Relaxed structures from a DFT study of an adlayer of (CH3)3CN on Si-terminated tetragonal MoSi2(112)

They can include metastable forms and reference structures, such as a clean host or a free molecule. Learned potentials proposed many of the starting structures, and made any amorphous part.

A slab (C20H45Mo32N5Si80), relaxed in rev-vdW-DF2 with the first 64 atoms held:
182
Lattice="12.8556 0 0 -0.0108 12.8556 0 0 0 27.5" pbc="T T F"
Si 0.033 0.033 6
Si 6.461 0.033 6
Si 3.244 3.247 6
Si 9.672 3.247 6
Si 0.028 6.461 6
Si 6.456 6.461 6
Si 3.239 9.675 6
Si 9.667 9.675 6
Si 4.03 0.817 6.673
Si 10.458 0.817 6.673
Si 0.814 4.031 6.673
Si 7.242 4.031 6.673
Si 4.025 7.245 6.673
Si 10.453 7.245 6.673
Si 0.808 10.459 6.673
Si 7.236 10.459 6.673
Mo 1.63 1.631 7.321
Mo 8.058 1.631 7.321
Mo 4.841 4.845 7.321
Mo 11.269 4.845 7.321
Mo 1.624 8.059 7.321
Mo 8.052 8.059 7.321
Mo 4.836 11.273 7.321
Mo 11.263 11.273 7.321
Si 5.657 2.445 7.968
Si 12.085 2.445 7.968
Si 2.44 5.659 7.968
Si 8.868 5.659 7.968
Si 5.652 8.873 7.968
Si 12.079 8.873 7.968
Si 2.435 12.087 7.968
Si 8.863 12.087 7.968
Si 0.015 0.015 8.641
Si 6.443 0.015 8.641
Si 3.226 3.229 8.641
Si 9.654 3.229 8.641
Si 0.01 6.443 8.641
Si 6.438 6.443 8.641
Si 3.221 9.657 8.641
Si 9.649 9.657 8.641
Mo 4.042 0.829 9.289
Mo 10.47 0.829 9.289
Mo 0.826 4.043 9.289
Mo 7.253 4.043 9.289
Mo 4.037 7.257 9.289
Mo 10.465 7.257 9.289
Mo 0.82 10.471 9.289
Mo 7.248 10.471 9.289
Si 1.642 1.643 9.937
Si 8.069 1.643 9.937
Si 4.853 4.857 9.937
Si 11.281 4.857 9.937
Si 1.636 8.071 9.937
Si 8.064 8.071 9.937
Si 4.847 11.285 9.937
Si 11.275 11.285 9.937
Si 5.639 2.427 10.609
Si 12.066 2.427 10.609
Si 2.422 5.641 10.609
Si 8.85 5.641 10.609
Si 5.633 8.855 10.609
Si 12.061 8.855 10.609
Si 2.417 12.069 10.609
Si 8.845 12.069 10.609
Mo 0.007 0.027 11.31
Mo 6.459 0.015 11.294
Mo 3.241 3.239 11.291
Mo 9.654 3.228 11.326
Mo 0.011 6.442 11.262
Mo 6.44 6.444 11.295
Mo 3.233 9.657 11.301
Mo 9.636 9.664 11.282
Si 0.803 4.01 11.809
Si 4.018 0.835 11.88
Si 10.461 0.81 11.909
Si 7.266 4.012 11.864
Si 10.438 7.236 11.852
Si 4.013 7.256 11.871
Si 7.253 10.431 11.866
Si 0.795 10.462 11.882
Si 4.81 4.803 12.605
Si 4.811 11.23 12.598
Si 8.031 1.613 12.668
Si 11.245 4.838 12.659
Si 1.586 8.046 12.674
Si 8.028 8.033 12.682
Si 11.256 11.255 12.688
Si 1.623 1.647 12.772
Mo 12.031 8.834 13.095
Mo 2.433 12.077 13.136
Mo 5.652 2.4 13.206
Mo 12.033 2.455 13.191
Mo 2.413 5.636 13.165
Mo 8.835 5.658 13.17
Mo 5.633 8.831 13.205
Mo 8.848 12.043 13.196
Si 9.715 9.473 13.838
Si 6.478 0.033 13.887
Si 3.071 3.281 13.927
Si -0.003 6.502 13.854
Si 6.438 6.478 13.902
Si 2.973 9.743 13.882
Si 0.116 12.682 13.897
Si 9.729 3.131 13.959
Si 0.648 4.163 14.236
Si 7.05 4.186 14.309
Si 4.091 7.024 14.331
Si 7.027 10.571 14.322
Si 4.131 0.578 14.372
Si 10.272 0.877 14.433
Si 10.494 7.195 14.368
Si 0.676 10.362 14.438
N 4.032 8.744 14.943
N 8.743 10.517 14.942
N 12.029 0.87 15.02
N 4.162 2.305 15.017
N 8.736 4.235 14.999
H 10.996 11.454 15.97
H 6.603 1.82 16.129
H 1.26 2.305 16.059
H 5.562 4.427 16.136
H 11.041 3.908 16.204
H 8.563 6.669 16.225
H 10.868 5.667 16.278
C 4.059 8.935 16.448
H 10.999 9.726 16.367
C 9.035 10.648 16.42
H 5.341 10.69 16.354
H 3.603 11.065 16.392
H 1.401 12.7 16.402
H 8.607 12.797 16.425
C 12.432 1.033 16.493
C 4.545 2.515 16.477
H 12.633 3.199 16.477
H 3.843 4.564 16.548
C 8.996 4.557 16.461
H 6.064 8.078 16.523
C 10.543 10.695 16.62
H 5.481 0.578 16.726
C 0.371 2.308 16.701
C 10.494 4.72 16.697
H 2.406 7.532 16.729
H 8.94 8.505 16.728
H 1.895 9.237 16.656
C 5.759 1.644 16.806
C 4.764 3.998 16.761
H 7.183 5.728 16.841
C 4.375 10.39 16.791
H 8.679 2.426 16.887
C 8.277 5.837 16.88
H 12.832 11.747 16.857
H 7.238 11.775 16.909
H 4.774 6.944 16.979
C 2.682 8.558 17.02
C 8.332 11.887 16.979
C 0.456 12.726 16.966
H 3.038 1.068 17.136
H 10.567 1.967 17.08
C 5.106 7.994 17.051
H 7.404 9.355 17.06
C 8.495 9.416 17.147
C 8.443 3.409 17.316
H 10.595 0.213 17.367
C 11.195 1.124 17.385
C 3.436 2.05 17.426
H 7.355 3.492 17.388
H 2.623 2.778 17.46
H 10.784 10.921 17.67
H 6.075 1.823 17.844
H 0.684 2.37 17.754
H 5.029 4.148 17.82
H 10.719 4.705 17.775
H 8.556 6.088 17.916
H 4.426 10.521 17.884
H 0.707 0.019 18.031
H 8.588 12.016 18.042
H 5.257 8.227 18.117
H 2.708 8.615 18.12
H 8.754 9.468 18.217
H 8.853 3.457 18.337
H 11.511 1.304 18.426
H 3.849 1.966 18.443

A slab (C20H45Mo32N5Si80), relaxed in rev-vdW-DF2 with the first 64 atoms held:
182
Lattice="12.8556 0 0 -0.0108 12.8556 0 0 0 27.5" pbc="T T F"
Si 0.033 0.033 6
Si 6.461 0.033 6
Si 3.244 3.247 6
Si 9.672 3.247 6
Si 0.028 6.461 6
Si 6.456 6.461 6
Si 3.239 9.675 6
Si 9.667 9.675 6
Si 4.03 0.817 6.673
Si 10.458 0.817 6.673
Si 0.814 4.031 6.673
Si 7.242 4.031 6.673
Si 4.025 7.245 6.673
Si 10.453 7.245 6.673
Si 0.808 10.459 6.673
Si 7.236 10.459 6.673
Mo 1.63 1.631 7.321
Mo 8.058 1.631 7.321
Mo 4.841 4.845 7.321
Mo 11.269 4.845 7.321
Mo 1.624 8.059 7.321
Mo 8.052 8.059 7.321
Mo 4.836 11.273 7.321
Mo 11.263 11.273 7.321
Si 5.657 2.445 7.968
Si 12.085 2.445 7.968
Si 2.44 5.659 7.968
Si 8.868 5.659 7.968
Si 5.652 8.873 7.968
Si 12.079 8.873 7.968
Si 2.435 12.087 7.968
Si 8.863 12.087 7.968
Si 0.015 0.015 8.641
Si 6.443 0.015 8.641
Si 3.226 3.229 8.641
Si 9.654 3.229 8.641
Si 0.01 6.443 8.641
Si 6.438 6.443 8.641
Si 3.221 9.657 8.641
Si 9.649 9.657 8.641
Mo 4.042 0.829 9.289
Mo 10.47 0.829 9.289
Mo 0.826 4.043 9.289
Mo 7.253 4.043 9.289
Mo 4.037 7.257 9.289
Mo 10.465 7.257 9.289
Mo 0.82 10.471 9.289
Mo 7.248 10.471 9.289
Si 1.642 1.643 9.937
Si 8.069 1.643 9.937
Si 4.853 4.857 9.937
Si 11.281 4.857 9.937
Si 1.636 8.071 9.937
Si 8.064 8.071 9.937
Si 4.847 11.285 9.937
Si 11.275 11.285 9.937
Si 5.639 2.427 10.609
Si 12.066 2.427 10.609
Si 2.422 5.641 10.609
Si 8.85 5.641 10.609
Si 5.633 8.855 10.609
Si 12.061 8.855 10.609
Si 2.417 12.069 10.609
Si 8.845 12.069 10.609
Mo 0.017 0.012 11.311
Mo 6.432 0.013 11.304
Mo 3.247 3.228 11.289
Mo 9.65 3.23 11.288
Mo 6.453 6.436 11.29
Mo 0.016 6.46 11.263
Mo 3.226 9.661 11.336
Mo 9.643 9.662 11.275
Si 7.278 4.01 11.848
Si 4.016 0.827 11.879
Si 10.434 0.814 11.875
Si 0.801 4.029 11.867
Si 4.023 7.249 11.86
Si 10.439 7.241 11.854
Si 7.245 10.429 11.863
Si 0.791 10.482 11.908
Si 4.83 4.798 12.587
Si 4.789 11.243 12.626
Si 8.045 1.595 12.668
Si 11.267 4.856 12.672
Si 1.594 8.023 12.654
Si 8.05 8.031 12.7
Si 11.212 11.262 12.672
Si 1.619 1.633 12.751
Mo 12.055 2.451 13.11
Mo 2.409 5.624 13.139
Mo 8.789 12.049 13.146
Mo 5.666 2.421 13.214
Mo 8.867 5.639 13.18
Mo 5.65 8.81 13.2
Mo 12.027 8.866 13.152
Mo 2.428 12.071 13.236
Si 6.478 0.049 13.926
Si 12.631 0.106 13.876
Si 9.76 3.015 13.87
Si 3.034 3.316 13.873
Si 0.04 6.443 13.854
Si 6.475 6.449 13.892
Si 9.696 9.484 13.852
Si 3.113 9.721 13.935
Si 7.127 4.137 14.293
Si 4.133 6.937 14.283
Si 7.021 10.575 14.318
Si 4.164 0.668 14.365
Si 10.365 0.759 14.411
Si 0.679 4.025 14.412
Si 10.525 7.172 14.373
Si 0.819 10.259 14.416
N 8.731 10.54 14.948
N 4.124 2.414 14.999
N 8.837 4.117 14.95
N 4.115 8.614 14.957
N 0.775 11.999 15.017
H 4.813 4.862 15.924
H 11.014 11.325 15.975
H 11.074 5.302 16.11
H 2.322 0.999 16.16
H 11.232 3.536 16.279
H 12.774 1.454 16.394
H 6.2 3.841 16.421
C 9.175 4.264 16.429
H 6.268 7.962 16.434
C 9.001 10.673 16.43
H 3.727 10.785 16.397
C 4.284 2.828 16.461
H 8.831 6.401 16.507
C 4.21 8.692 16.464
H 10.899 9.631 16.507
H 5.457 10.466 16.499
C 0.855 12.34 16.514
H 8.813 12.847 16.47
C 5.146 4.071 16.613
C 10.682 4.419 16.636
H 2.015 8.663 16.56
H 3.011 12.295 16.602
H 5.949 1.47 16.74
H 8.671 8.536 16.682
C 10.5 10.645 16.668
C 2.198 0.128 16.806
H 11.627 0.161 16.81
H 9.317 2.122 16.772
H 2.071 2.65 16.787
H 2.701 4.293 16.794
H 2.778 7.092 16.833
H 7.295 11.985 16.825
C 12.657 0.508 16.947
H 7.381 5.453 16.898
H 5.067 6.731 16.886
C 4.473 10.135 16.866
H 7.675 2.755 17.003
C 8.472 5.492 17.01
C 5.333 7.793 16.984
C 2.877 8.171 17.033
C 8.388 11.966 16.973
C 2.929 3.256 17.084
H 12.809 10.401 17.074
C 4.988 1.702 17.228
C 8.739 2.979 17.15
C 8.377 9.482 17.161
H 7.284 9.552 17.167
H 4.407 0.777 17.285
H 1.707 10.506 17.308
C 0.769 11.068 17.368
H 5.075 4.445 17.648
H 10.888 4.542 17.711
H 10.72 10.947 17.703
H 2.252 0.445 17.86
H 12.802 0.723 18.018
H 4.433 10.265 17.959
H 8.701 5.571 18.085
H 5.504 7.996 18.054
H 2.831 8.329 18.122
H 8.585 12.04 18.054
H 8.926 3.074 18.232
H 3.012 3.224 18.183
H 8.722 9.462 18.208
H 5.201 2.033 18.257
H 0.621 11.347 18.424

A slab (C20H45Mo32N5Si80), relaxed in rev-vdW-DF2 with the first 64 atoms held:
182
Lattice="12.8556 0 0 -0.0108 12.8556 0 0 0 27.5" pbc="T T F"
Si 0.033 0.033 6
Si 6.461 0.033 6
Si 3.244 3.247 6
Si 9.672 3.247 6
Si 0.028 6.461 6
Si 6.456 6.461 6
Si 3.239 9.675 6
Si 9.667 9.675 6
Si 4.03 0.817 6.673
Si 10.458 0.817 6.673
Si 0.814 4.031 6.673
Si 7.242 4.031 6.673
Si 4.025 7.245 6.673
Si 10.453 7.245 6.673
Si 0.808 10.459 6.673
Si 7.236 10.459 6.673
Mo 1.63 1.631 7.321
Mo 8.058 1.631 7.321
Mo 4.841 4.845 7.321
Mo 11.269 4.845 7.321
Mo 1.624 8.059 7.321
Mo 8.052 8.059 7.321
Mo 4.836 11.273 7.321
Mo 11.263 11.273 7.321
Si 5.657 2.445 7.968
Si 12.085 2.445 7.968
Si 2.44 5.659 7.968
Si 8.868 5.659 7.968
Si 5.652 8.873 7.968
Si 12.079 8.873 7.968
Si 2.435 12.087 7.968
Si 8.863 12.087 7.968
Si 0.015 0.015 8.641
Si 6.443 0.015 8.641
Si 3.226 3.229 8.641
Si 9.654 3.229 8.641
Si 0.01 6.443 8.641
Si 6.438 6.443 8.641
Si 3.221 9.657 8.641
Si 9.649 9.657 8.641
Mo 4.042 0.829 9.289
Mo 10.47 0.829 9.289
Mo 0.826 4.043 9.289
Mo 7.253 4.043 9.289
Mo 4.037 7.257 9.289
Mo 10.465 7.257 9.289
Mo 0.82 10.471 9.289
Mo 7.248 10.471 9.289
Si 1.642 1.643 9.937
Si 8.069 1.643 9.937
Si 4.853 4.857 9.937
Si 11.281 4.857 9.937
Si 1.636 8.071 9.937
Si 8.064 8.071 9.937
Si 4.847 11.285 9.937
Si 11.275 11.285 9.937
Si 5.639 2.427 10.609
Si 12.066 2.427 10.609
Si 2.422 5.641 10.609
Si 8.85 5.641 10.609
Si 5.633 8.855 10.609
Si 12.061 8.855 10.609
Si 2.417 12.069 10.609
Si 8.845 12.069 10.609
Mo 0.012 0.037 11.311
Mo 6.451 0.016 11.295
Mo 3.246 3.241 11.305
Mo 9.655 3.225 11.274
Mo 0.007 6.427 11.307
Mo 6.453 6.452 11.291
Mo 3.229 9.66 11.298
Mo 9.638 9.665 11.305
Si 0.784 4.045 11.793
Si 7.252 4.016 11.835
Si 4.03 0.836 11.895
Si 10.458 0.813 11.879
Si 4.027 7.244 11.877
Si 10.465 7.223 11.868
Si 7.255 10.437 11.859
Si 0.795 10.478 11.874
Si 8.032 1.617 12.627
Si 4.854 4.811 12.642
Si 11.238 4.801 12.593
Si 1.608 8.076 12.632
Si 4.807 11.236 12.602
Si 8.013 8.032 12.69
Si 11.251 11.264 12.721
Si 1.637 1.653 12.761
Mo 12.049 8.836 13.093
Mo 5.671 2.4 13.21
Mo 12.01 2.459 13.173
Mo 2.406 5.635 13.179
Mo 8.852 5.611 13.155
Mo 5.634 8.83 13.193
Mo 2.421 12.097 13.166
Mo 8.831 12.086 13.207
Si 6.481 0.039 13.906
Si 3.206 3.296 13.932
Si 9.66 3.263 13.875
Si 6.445 6.453 13.901
Si 9.717 9.426 13.871
Si 3.009 9.75 13.868
Si 0.084 12.725 13.911
Si 0.183 6.652 14.041
Si 0.905 3.854 14.17
Si 7.267 4.045 14.296
Si 7.024 10.562 14.296
Si 4.161 0.567 14.417
Si 10.244 0.963 14.371
Si 4.108 7.003 14.352
Si 10.46 7.135 14.393
Si 0.659 10.407 14.411
N 4.059 8.743 14.938
N 8.731 10.517 14.919
N 11.964 0.909 15.024
N 4.235 2.296 15.039
N 11.886 6.664 15.404
H 10.911 11.486 16.019
H 5.397 4.574 16.097
H 6.777 2.285 16.208
H 1.083 2.432 16.169
H 10.798 4.348 16.277
H 10.979 9.746 16.318
H 5.49 10.634 16.341
H 3.783 11.123 16.335
H 12.368 3.232 16.441
C 4.092 8.972 16.438
C 8.982 10.603 16.405
C 12.286 1.09 16.513
C 4.613 2.573 16.49
H 3.672 4.537 16.548
H 0.757 4.873 16.513
H 8.743 8.431 16.548
H 8.535 12.746 16.458
H 1.3 12.841 16.517
H 2.318 7.743 16.633
H 6.023 7.949 16.555
C 10.485 10.678 16.627
C 0.149 2.4 16.747
C 4.655 4.078 16.742
H 1.971 9.487 16.669
H 5.904 0.832 16.754
C 5.957 1.929 16.849
C 11.867 6.182 16.814
C 4.5 10.405 16.763
H 9.755 5.647 16.861
H 7.173 11.705 16.912
H 12.75 11.819 16.884
H 10.331 1.962 16.953
C 10.735 5.164 17.011
H 4.635 6.944 17.031
C 2.685 8.714 16.995
H 7.316 9.367 17.049
C 8.264 11.822 16.989
C 0.325 12.817 17.028
C 5.055 7.963 17.074
C 8.412 9.344 17.07
H 3.421 0.877 17.187
C 0.378 5.623 17.218
H 10.439 0.22 17.321
C 10.99 1.161 17.33
H 2.595 2.454 17.307
H 1.119 6.431 17.255
C 3.557 1.947 17.41
H 10.607 7.819 17.518
H 12.357 8.171 17.562
C 11.597 7.392 17.724
H 10.718 10.852 17.689
H 0.391 2.517 17.816
H 4.928 4.272 17.792
H 6.199 2.167 17.896
H 4.538 10.552 17.854
H 10.761 4.74 18.028
H 0.512 0.109 18.106
H 5.22 8.213 18.134
H 2.707 8.701 18.096
H 8.732 9.288 18.122
H 8.511 11.928 18.057
H 0.319 5.164 18.217
H 11.234 1.399 18.377
H 3.879 2.041 18.459
H 11.623 7.085 18.782

A slab (C24H54Mo32N6Si80), relaxed in rev-vdW-DF2 with the first 64 atoms held:
196
Lattice="12.8556 0 0 -0.0108 12.8556 0 0 0 27.5" pbc="T T F"
Si 0.033 0.033 6
Si 6.461 0.033 6
Si 3.244 3.247 6
Si 9.672 3.247 6
Si 0.028 6.461 6
Si 6.456 6.461 6
Si 3.239 9.675 6
Si 9.667 9.675 6
Si 4.03 0.817 6.673
Si 10.458 0.817 6.673
Si 0.814 4.031 6.673
Si 7.242 4.031 6.673
Si 4.025 7.245 6.673
Si 10.453 7.245 6.673
Si 0.808 10.459 6.673
Si 7.236 10.459 6.673
Mo 1.63 1.631 7.321
Mo 8.058 1.631 7.321
Mo 4.841 4.845 7.321
Mo 11.269 4.845 7.321
Mo 1.624 8.059 7.321
Mo 8.052 8.059 7.321
Mo 4.836 11.273 7.321
Mo 11.263 11.273 7.321
Si 5.657 2.445 7.968
Si 12.085 2.445 7.968
Si 2.44 5.659 7.968
Si 8.868 5.659 7.968
Si 5.652 8.873 7.968
Si 12.079 8.873 7.968
Si 2.435 12.087 7.968
Si 8.863 12.087 7.968
Si 0.015 0.015 8.641
Si 6.443 0.015 8.641
Si 3.226 3.229 8.641
Si 9.654 3.229 8.641
Si 0.01 6.443 8.641
Si 6.438 6.443 8.641
Si 3.221 9.657 8.641
Si 9.649 9.657 8.641
Mo 4.042 0.829 9.289
Mo 10.47 0.829 9.289
Mo 0.826 4.043 9.289
Mo 7.253 4.043 9.289
Mo 4.037 7.257 9.289
Mo 10.465 7.257 9.289
Mo 0.82 10.471 9.289
Mo 7.248 10.471 9.289
Si 1.642 1.643 9.937
Si 8.069 1.643 9.937
Si 4.853 4.857 9.937
Si 11.281 4.857 9.937
Si 1.636 8.071 9.937
Si 8.064 8.071 9.937
Si 4.847 11.285 9.937
Si 11.275 11.285 9.937
Si 5.639 2.427 10.609
Si 12.066 2.427 10.609
Si 2.422 5.641 10.609
Si 8.85 5.641 10.609
Si 5.633 8.855 10.609
Si 12.061 8.855 10.609
Si 2.417 12.069 10.609
Si 8.845 12.069 10.609
Mo 0.007 0.018 11.304
Mo 6.454 0.019 11.287
Mo 3.236 3.237 11.309
Mo 9.652 3.228 11.313
Mo 0.002 6.446 11.304
Mo 6.449 6.447 11.287
Mo 3.231 9.664 11.309
Mo 9.647 9.656 11.314
Si 0.794 4.022 11.818
Si 7.263 4.008 11.848
Si 0.789 10.45 11.817
Si 7.257 10.436 11.847
Si 4.022 0.834 11.879
Si 10.457 0.801 11.89
Si 10.451 7.228 11.89
Si 4.016 7.261 11.879
Si 4.819 4.81 12.592
Si 4.813 11.237 12.592
Si 1.615 1.641 12.723
Si 8.024 1.614 12.654
Si 11.247 4.814 12.684
Si 8.019 8.042 12.654
Si 1.609 8.068 12.723
Si 11.242 11.241 12.684
Mo 2.446 5.665 13.149
Mo 2.44 12.093 13.149
Mo 5.649 2.406 13.192
Mo 12.027 2.419 13.162
Mo 8.839 5.639 13.178
Mo 5.643 8.834 13.192
Mo 12.022 8.847 13.162
Mo 8.834 12.066 13.178
Si 6.465 0.057 13.882
Si 9.708 3.109 13.911
Si 3.066 3.32 13.934
Si 0.115 6.323 13.878
Si 6.459 6.485 13.882
Si 9.703 9.537 13.912
Si 3.061 9.748 13.934
Si 0.109 12.752 13.877
Si 0.74 4.02 14.245
Si 0.734 10.449 14.243
Si 7.013 4.181 14.274
Si 7.008 10.608 14.274
Si 4.128 0.6 14.378
Si 10.27 0.879 14.411
Si 4.122 7.028 14.378
Si 10.264 7.307 14.409
N 4.143 2.331 15.014
N 8.683 4.176 14.961
N 4.137 8.759 15.013
N 8.677 10.603 14.962
N 12.003 0.849 15.053
N 11.998 7.276 15.052
H 10.929 5.21 15.979
H 10.928 11.62 15.975
H 1.231 2.263 16.069
H 5.631 4.41 16.127
H 1.224 8.69 16.064
H 5.627 10.838 16.127
H 6.516 1.729 16.166
H 10.855 3.467 16.196
H 6.508 8.155 16.167
H 10.842 9.88 16.214
H 8.695 0.159 16.332
H 8.688 6.587 16.331
C 8.964 4.42 16.421
H 1.406 6.255 16.406
C 8.957 10.846 16.422
H 1.4 12.679 16.401
C 12.416 0.993 16.524
C 4.507 2.558 16.475
H 12.611 3.154 16.495
H 3.913 4.642 16.487
C 12.409 7.422 16.523
C 4.501 8.986 16.475
H 12.605 9.584 16.489
H 3.908 11.071 16.485
C 10.469 4.417 16.579
C 10.461 10.838 16.583
C 0.353 2.268 16.722
C 4.797 4.033 16.737
C 0.347 8.698 16.719
C 4.791 10.461 16.736
H 5.314 0.579 16.791
C 5.662 1.626 16.844
H 8.55 2.305 16.795
H 12.84 5.284 16.842
H 7.236 5.683 16.807
H 5.305 7.007 16.793
C 5.653 8.053 16.845
H 8.535 8.733 16.795
H 12.834 11.71 16.841
H 7.229 12.112 16.803
C 8.329 5.722 16.906
C 8.323 12.149 16.906
C 0.461 6.262 16.971
C 0.456 12.687 16.968
H 10.455 1.768 17.082
H 10.422 8.153 17.053
H 2.929 1.208 17.162
H 2.92 7.639 17.163
C 8.368 3.284 17.258
C 8.358 9.712 17.259
C 3.36 2.186 17.417
H 2.582 2.951 17.397
H 7.29 3.418 17.363
C 3.352 8.617 17.416
H 2.574 9.383 17.394
H 7.279 9.85 17.367
C 11.205 1.066 17.459
C 11.196 7.496 17.459
H 10.722 0.102 17.61
H 10.766 4.512 17.634
H 10.757 10.944 17.638
H 10.746 6.522 17.652
H 0.68 2.337 17.77
H 5.041 4.191 17.8
H 0.674 8.768 17.767
H 5.034 10.62 17.799
H 5.984 1.814 17.878
H 5.976 8.241 17.88
H 8.565 5.875 17.972
H 0.696 6.388 18.04
H 8.554 12.301 17.973
H 0.695 12.812 18.037
H 8.809 3.285 18.268
H 8.8 9.711 18.268
H 11.538 1.432 18.443
H 3.749 2.133 18.446
H 11.515 7.915 18.426
H 3.74 8.566 18.446

A slab (C24H54Mo32N6Si80), relaxed in rev-vdW-DF2 with the first 64 atoms held:
196
Lattice="12.8556 0 0 -0.0108 12.8556 0 0 0 27.5" pbc="T T F"
Si 0.033 0.033 6
Si 6.461 0.033 6
Si 3.244 3.247 6
Si 9.672 3.247 6
Si 0.028 6.461 6
Si 6.456 6.461 6
Si 3.239 9.675 6
Si 9.667 9.675 6
Si 4.03 0.817 6.673
Si 10.458 0.817 6.673
Si 0.814 4.031 6.673
Si 7.242 4.031 6.673
Si 4.025 7.245 6.673
Si 10.453 7.245 6.673
Si 0.808 10.459 6.673
Si 7.236 10.459 6.673
Mo 1.63 1.631 7.321
Mo 8.058 1.631 7.321
Mo 4.841 4.845 7.321
Mo 11.269 4.845 7.321
Mo 1.624 8.059 7.321
Mo 8.052 8.059 7.321
Mo 4.836 11.273 7.321
Mo 11.263 11.273 7.321
Si 5.657 2.445 7.968
Si 12.085 2.445 7.968
Si 2.44 5.659 7.968
Si 8.868 5.659 7.968
Si 5.652 8.873 7.968
Si 12.079 8.873 7.968
Si 2.435 12.087 7.968
Si 8.863 12.087 7.968
Si 0.015 0.015 8.641
Si 6.443 0.015 8.641
Si 3.226 3.229 8.641
Si 9.654 3.229 8.641
Si 0.01 6.443 8.641
Si 6.438 6.443 8.641
Si 3.221 9.657 8.641
Si 9.649 9.657 8.641
Mo 4.042 0.829 9.289
Mo 10.47 0.829 9.289
Mo 0.826 4.043 9.289
Mo 7.253 4.043 9.289
Mo 4.037 7.257 9.289
Mo 10.465 7.257 9.289
Mo 0.82 10.471 9.289
Mo 7.248 10.471 9.289
Si 1.642 1.643 9.937
Si 8.069 1.643 9.937
Si 4.853 4.857 9.937
Si 11.281 4.857 9.937
Si 1.636 8.071 9.937
Si 8.064 8.071 9.937
Si 4.847 11.285 9.937
Si 11.275 11.285 9.937
Si 5.639 2.427 10.609
Si 12.066 2.427 10.609
Si 2.422 5.641 10.609
Si 8.85 5.641 10.609
Si 5.633 8.855 10.609
Si 12.061 8.855 10.609
Si 2.417 12.069 10.609
Si 8.845 12.069 10.609
Mo 0.025 0.021 11.313
Mo 6.438 0.011 11.286
Mo 3.238 3.229 11.331
Mo 9.652 3.23 11.284
Mo 0.019 6.449 11.313
Mo 6.433 6.438 11.286
Mo 3.232 9.657 11.33
Mo 9.647 9.658 11.283
Si 7.265 4.007 11.828
Si 7.26 10.435 11.826
Si 4.022 0.819 11.863
Si 10.437 0.809 11.869
Si 0.8 4.048 11.905
Si 4.016 7.247 11.86
Si 10.433 7.237 11.874
Si 0.794 10.476 11.903
Si 4.808 4.808 12.609
Si 4.802 11.237 12.609
Si 1.62 1.596 12.684
Si 8.05 1.596 12.661
Si 11.23 4.85 12.693
Si 1.614 8.023 12.684
Si 8.047 8.024 12.659
Si 11.223 11.276 12.691
Mo 12.053 2.456 13.132
Mo 8.813 5.635 13.135
Mo 12.046 8.883 13.131
Mo 8.806 12.061 13.135
Mo 5.668 2.398 13.193
Mo 2.436 5.633 13.215
Mo 5.664 8.826 13.189
Mo 2.429 12.06 13.219
Si 6.491 0.034 13.895
Si 12.662 0.109 13.901
Si 9.739 3.024 13.866
Si 6.489 6.464 13.896
Si 12.652 6.537 13.906
Si 9.733 9.45 13.869
Si 3.125 9.732 13.945
Si 3.136 3.306 13.951
Si 7.087 4.134 14.238
Si 7.082 10.559 14.239
Si 4.193 0.594 14.311
Si 4.193 7.023 14.304
Si 10.38 0.762 14.405
Si 0.839 3.816 14.423
Si 10.37 7.191 14.423
Si 0.828 10.245 14.42
N 8.767 4.101 14.929
N 8.759 10.527 14.933
N 4.187 2.282 15.027
N 0.815 5.553 15.028
N 4.19 8.713 15.013
N 0.798 11.978 15.033
H 4.796 4.683 16.041
H 4.747 11.127 15.977
H 10.951 11.656 16.061
H 0.533 1.559 16.243
H 10.899 5.323 16.174
H 2.932 6.785 16.23
H 0.694 8.009 16.229
H 2.825 0.493 16.268
H 11.079 3.549 16.282
H 6.263 3.739 16.315
H 11.053 9.894 16.334
H 6.24 10.243 16.3
C 9.031 4.239 16.408
C 9.041 10.682 16.408
H 6.26 1.305 16.482
C 4.474 2.563 16.497
H 2.983 5.035 16.456
C 1.015 5.868 16.519
H 8.679 6.375 16.505
H 6.298 7.8 16.484
C 4.482 9.012 16.475
H 2.996 11.599 16.485
C 0.97 12.294 16.529
H 8.734 12.829 16.485
C 5.231 3.877 16.647
C 5.197 10.351 16.611
C 10.529 10.815 16.63
H 2.3 2.87 16.674
C 10.511 4.413 16.656
H 9.091 8.529 16.707
H 2.377 9.55 16.673
H 11.999 0.605 16.811
H 9.27 2.112 16.766
H 7.217 5.428 16.844
C 2.499 5.953 16.789
H 12.101 7.13 16.774
H 7.258 11.909 16.84
C 2.442 12.479 16.813
C 0.233 0.724 16.895
H 7.595 2.653 16.95
H 0.225 3.834 16.935
C 0.34 7.193 16.876
H 0.165 10.257 16.918
C 8.305 5.458 16.985
C 8.347 11.923 16.975
H 4.816 0.481 17.11
C 5.346 1.443 17.077
C 8.633 2.937 17.122
H 4.866 6.943 17.099
C 5.374 7.917 17.068
H 7.532 9.255 17.157
C 8.611 9.411 17.159
C 3.165 2.678 17.321
C 3.174 9.109 17.283
C 0.478 4.761 17.466
C 0.493 11.149 17.466
H 2.825 8.14 17.637
H 5.266 4.187 17.704
H 10.662 4.486 17.741
H 5.204 10.69 17.659
H 10.698 10.983 17.701
H 0.468 0.994 17.938
H 2.961 1.773 17.899
H 2.696 6.093 17.865
H 0.569 7.45 17.924
H 2.609 12.623 17.892
H 3.241 3.503 18.039
H 12.445 5.104 18.001
H 5.635 1.702 18.109
H 8.505 5.523 18.066
H 5.644 8.185 18.103
H 1.303 10.84 18.138
H 12.52 11.484 18.097
H 8.553 11.993 18.055
H 8.785 3.047 18.208
H 1.231 4.507 18.223
H 8.938 9.48 18.209
H 3.325 9.745 18.167
